Relaxed point defects in TeW3Mg4O16 (C2)

Each is one defect in a periodic cell, named by the atoms that it adds and removes. Nearby atoms may have rearranged, and its site needn't be the most stable one. Unless it was free, the lattice is the bulk crystal's, which may come from another functional.

One O vacancy (Mg20O79Te5W15), relaxed in HSE06:
119
Lattice="-8.0303 -4.4521 7.0249 3.1593 -8.9041 -7.0214 6.5828 -8.9041 7.0143" pbc="T T T"
O 2.489 -7.543 -5.504
O 2.454 -10.236 -5.351
Mg 1.571 -10.623 -3.562
Mg 1.613 -7.144 -3.599
O 2.807 -8.861 -3.163
O 2.942 -11.971 -2.993
W 3.976 -13.292 -2.574
O 0.692 -7.593 -1.772
O 5.573 -14.64 -1.676
O 5.561 -12.011 -1.715
O 0.645 -10.237 -1.695
Mg 2.482 -8.961 -1.138
O 3.696 -13.237 -0.59
O -1.181 -8.817 -0.593
O 3.626 -7.428 -0.56
O -1.412 -11.784 -0.504
O 3.505 -10.459 -0.5
O -1.338 -6.057 -0.49
W 4.883 -15.26 -0.021
Te 4.834 -11.56 0.011
W -0.081 -10.779 -0.037
Te 0.052 -7.106 -0.041
W -0.004 -1.924 -0.018
O 1.351 -5.973 0.445
O 6.161 -16.304 0.475
O 1.368 -14.932 0.499
O 1.123 -11.891 0.501
O 1.151 -8.782 0.546
O 1.253 -2.986 0.549
O -3.618 -13.547 0.627
O 6.014 -13.237 0.573
Mg 7.33 -17.876 0.951
Mg 2.379 -13.384 1.036
Mg 2.421 -4.484 1.049
Mg -2.252 -8.67 1.15
O 4.185 -14.701 1.644
O -0.751 -10.159 1.637
O 4.128 -12.067 1.714
O -0.66 -7.52 1.721
W -3.945 -13.378 2.469
W 0.904 -8.869 2.549
W 5.769 -13.346 2.554
O 6.806 -14.711 2.846
O -2.998 -11.931 2.769
O 1.883 -10.271 2.838
O -2.96 -5.824 2.864
O 6.851 -17.806 3.004
O 1.929 -16.462 2.977
O -2.917 -14.653 3.037
O 6.785 -12.012 2.973
O -2.856 -8.904 3.035
O 1.947 -7.557 2.973
O -2.944 -3.115 2.99
O 2.01 -13.352 3.065
O 2.03 -4.427 3.063
Mg -1.564 -16.001 3.504
Mg 3.276 -15.081 3.493
Mg 3.272 -11.568 3.496
Mg -1.623 -10.662 3.478
Mg 3.31 -6.195 3.519
Mg -1.551 -7.055 3.561
O -0.322 -17.787 3.936
O 4.556 -13.389 3.942
O -0.308 -8.895 3.933
O 4.644 -16.438 4.02
O -0.255 -12.013 4.009
O 4.644 -10.242 3.958
O -5.082 -7.545 4.025
O -5.165 -4.45 3.99
O 4.615 -19.14 4.124
O -0.182 -14.712 4.14
O -5.081 -10.244 4.093
O -0.19 -5.772 4.145
O 4.626 -7.536 4.165
W 5.664 -17.779 4.404
W -4.068 -8.877 4.444
W 0.795 -13.315 4.457
W 5.616 -8.919 4.53
O 2.381 -12.04 5.291
O -2.466 -10.243 5.332
O -2.437 -7.608 5.285
O 2.42 -14.689 5.372
O 2.337 -20.899 5.466
Mg -0.778 -17.763 5.929
Mg 4.183 -13.441 5.964
Mg -0.679 -8.981 5.953
Mg -5.622 -4.565 6.007
O 0.534 -13.264 6.445
O 5.321 -9.178 6.356
O -4.309 -8.809 6.42
O 0.483 -19.086 6.524
O 0.377 -16.208 6.456
O 5.369 -11.96 6.476
O 0.381 -10.476 6.519
O 0.501 -7.442 6.453
O -4.386 -5.974 6.466
W 1.689 -15.256 7.02
Te 1.695 -11.592 7.034
W -3.166 -10.808 7.006
Te -3.123 -7.123 7.01
Te 1.936 -19.961 7.102
O 2.84 -16.473 7.514
O -1.911 -14.872 7.565
O 2.854 -13.294 7.599
O -1.926 -11.869 7.556
O 2.991 -10.471 7.563
O -1.99 -8.82 7.589
Mg -0.787 -13.409 8.14
O 1.006 -14.695 8.695
O -3.863 -10.224 8.674
O -3.842 -7.576 8.727
O 1.004 -12.067 8.763
W 2.601 -13.34 9.6
W -2.257 -8.884 9.579
O -1.26 -10.263 9.924
O -1.116 -13.315 10.174
Mg 0.099 -15.081 10.542
Mg 0.08 -11.609 10.579
O -0.71 -14.717 12.36
